Relaxed structures from a DFT study of one Pt atom on free-standing monolayer 1T-TiS2 with two S vacancies, one in each face and as close as they can be

They can include metastable forms and reference structures, such as a clean host or a free molecule. Learned potentials proposed many of the starting structures, and made any amorphous part.

A slab (PtS30Ti16), relaxed in r2SCAN+rVV10:
47
Lattice="13.645 0 0 -6.8225 11.8169 0 0 0 17" pbc="T T F"
S 4.322 2.505 6.96
S 10.98 2.479 7.017
S -0.866 5.434 7.004
S 9.328 5.391 6.986
S 2.573 5.453 7.031
S 7.63 8.279 7.02
S -2.552 8.361 7.006
S 0.87 8.389 7.038
S -0.818 11.334 7.026
S 0.796 2.415 7.072
S 7.659 2.445 7.055
S 5.939 5.421 7.061
S -4.337 11.315 7.067
S 4.266 8.496 7.201
S 2.665 11.279 7.195
Ti 2.76 1.594 8.266
Ti -0.977 1.84 8.442
Ti 0.852 4.496 8.394
Ti 11.002 4.542 8.439
Ti 9.431 7.271 8.442
Ti -0.867 7.391 8.402
Ti 2.511 7.356 8.449
Ti -5.713 10.065 8.441
Ti -2.5 10.324 8.405
Ti 6.06 1.476 8.49
Ti 9.386 1.501 8.524
Ti 7.658 4.427 8.468
Ti 4.304 4.515 8.502
Ti 5.991 7.389 8.533
Ti 0.793 10.335 8.459
Ti 4.076 10.246 8.789
Pt 6.282 11.513 9.53
S 4.189 0.519 9.79
S 2.533 3.379 9.785
S 7.611 0.485 9.913
S 5.959 3.447 9.876
S 9.354 3.507 9.883
S -0.847 3.553 9.903
S -2.525 6.426 9.888
S 0.833 6.392 9.855
S 4.216 6.364 9.909
S 7.708 6.362 9.885
S -4.178 9.316 9.906
S -0.877 9.347 9.862
S 10.956 0.642 10.03
S 6.025 9.183 10.028
S 2.45 9.297 10.04

A slab (PtS30Ti16), relaxed in r2SCAN+rVV10:
47
Lattice="13.645 0 0 -6.8225 11.8169 0 0 0 17" pbc="T T F"
S -0.857 5.42 7.002
S 2.589 5.412 7.023
S 9.325 5.384 6.997
S -2.556 8.366 7.003
S 0.87 8.382 7.027
S -0.843 11.358 7.019
S 0.816 2.442 7.075
S 7.674 2.446 7.083
S 11.083 2.443 7.054
S 4.247 2.457 7.099
S 5.951 5.427 7.09
S 7.658 8.378 7.058
S 4.263 8.452 7.146
S -4.298 11.307 7.072
S 2.626 11.288 7.14
Ti 0.882 4.492 8.39
Ti 11.027 4.52 8.42
Ti 2.527 7.316 8.434
Ti 9.428 7.293 8.425
Ti -0.857 7.391 8.376
Ti -2.487 10.341 8.402
Ti 0.771 10.357 8.438
Ti 5.954 1.507 8.5
Ti 9.374 1.491 8.502
Ti 4.287 4.401 8.513
Ti 7.672 4.432 8.475
Ti 5.982 7.383 8.513
Ti 2.515 1.449 8.555
Ti -0.895 1.809 8.562
Ti -5.694 10.143 8.563
Ti 4.002 10.198 8.72
S 11.187 0.483 9.825
S 0.837 6.401 9.841
S -0.861 9.339 9.847
S 6.01 9.46 9.818
Pt 0.703 0.409 9.884
S 4.25 0.464 9.884
S 7.663 0.489 9.887
S 5.963 3.444 9.915
S 2.522 3.451 9.88
S 9.376 3.466 9.881
S -0.85 3.573 9.932
S -2.528 6.418 9.864
S 4.25 6.401 9.885
S 7.688 6.393 9.885
S -4.153 9.296 9.938
S 2.43 9.283 10.003

A slab (PtS30Ti16), relaxed in r2SCAN+rVV10:
47
Lattice="13.645 0 0 -6.8225 11.8169 0 0 0 17" pbc="T T F"
S 0.928 2.644 6.822
S 10.923 2.566 6.811
S 4.318 2.494 6.93
S -0.868 5.521 6.924
S 2.646 5.508 6.929
S 7.627 2.434 7.007
S 6.015 5.406 6.997
S 9.337 5.395 6.973
S 0.876 8.386 7.011
S 2.604 11.304 7.038
S 7.76 8.227 7.104
S 4.328 8.462 7.101
S -0.937 11.275 7.104
S -2.557 8.444 7.155
S -5.408 11.547 7.783
Ti -0.92 2.011 8.049
Ti 2.683 1.777 8.294
Ti 0.904 4.58 8.298
Ti 9.346 1.483 8.385
Ti 4.324 4.527 8.417
Ti 11.023 4.535 8.364
Ti -0.777 7.325 8.408
Ti 2.555 7.356 8.405
Ti 0.846 10.341 8.421
Ti 6.002 1.458 8.465
Ti 7.673 4.403 8.474
Ti -4.11 7.17 8.527
Ti 5.933 7.253 8.47
Ti 4.018 10.252 8.586
Ti -2.315 10.186 8.729
Ti 7.929 9.576 8.874
Pt 6.273 11.612 8.988
S 4.11 0.53 9.734
S -0.804 3.492 9.723
S 11.108 0.622 9.801
S 5.95 3.437 9.848
S 9.402 3.445 9.806
S 2.527 3.479 9.787
S 0.891 6.433 9.831
S 7.681 0.528 9.852
S -2.419 6.305 9.914
S 7.68 6.32 9.9
S 4.235 6.388 9.893
S -0.702 9.298 9.997
S 2.502 9.33 9.959
S 5.958 9.336 10.016
S -3.971 9.111 10.189

A slab (S30Ti16, net moment 2 μB), relaxed in r2SCAN+rVV10:
46
Lattice="13.645 0 0 -6.8225 11.8169 0 0 0 17" pbc="T T F"
S 4.363 2.519 7.001
S 10.981 2.555 7.015
S 9.324 5.387 7.044
S 7.7 8.238 7.026
S 7.674 2.469 7.089
S -0.861 5.421 7.07
S 2.567 5.393 7.058
S 5.979 5.412 7.09
S -2.564 8.368 7.075
S 0.835 8.362 7.058
S 4.24 8.404 7.12
S -0.876 11.345 7.061
S 2.575 11.287 7.119
S 0.781 2.298 7.242
S -4.455 11.345 7.259
Ti 2.833 1.641 8.357
Ti -0.873 7.377 8.433
Ti 6.064 1.488 8.537
Ti 9.311 1.464 8.505
Ti 12.528 1.917 8.49
Ti 0.875 4.476 8.488
Ti 4.32 4.512 8.532
Ti 10.995 4.561 8.498
Ti 9.446 7.245 8.503
Ti 2.477 7.294 8.469
Ti 5.921 7.332 8.512
Ti 7.915 9.889 8.51
Ti -2.514 10.342 8.496
Ti 0.733 10.318 8.463
Ti 7.669 4.429 8.568
Ti 3.964 10.165 8.643
S 11.253 0.46 9.741
S 6.016 9.508 9.757
S 4.221 0.519 9.881
S 7.672 0.462 9.939
S 2.556 3.402 9.879
S 5.961 3.444 9.942
S 9.361 3.438 9.926
S 0.818 6.394 9.91
S 4.229 6.414 9.942
S 7.657 6.386 9.93
S -0.877 9.337 9.912
S -0.903 3.568 9.975
S -2.528 6.419 9.957
S -4.184 9.251 9.986
S 2.433 9.287 9.999
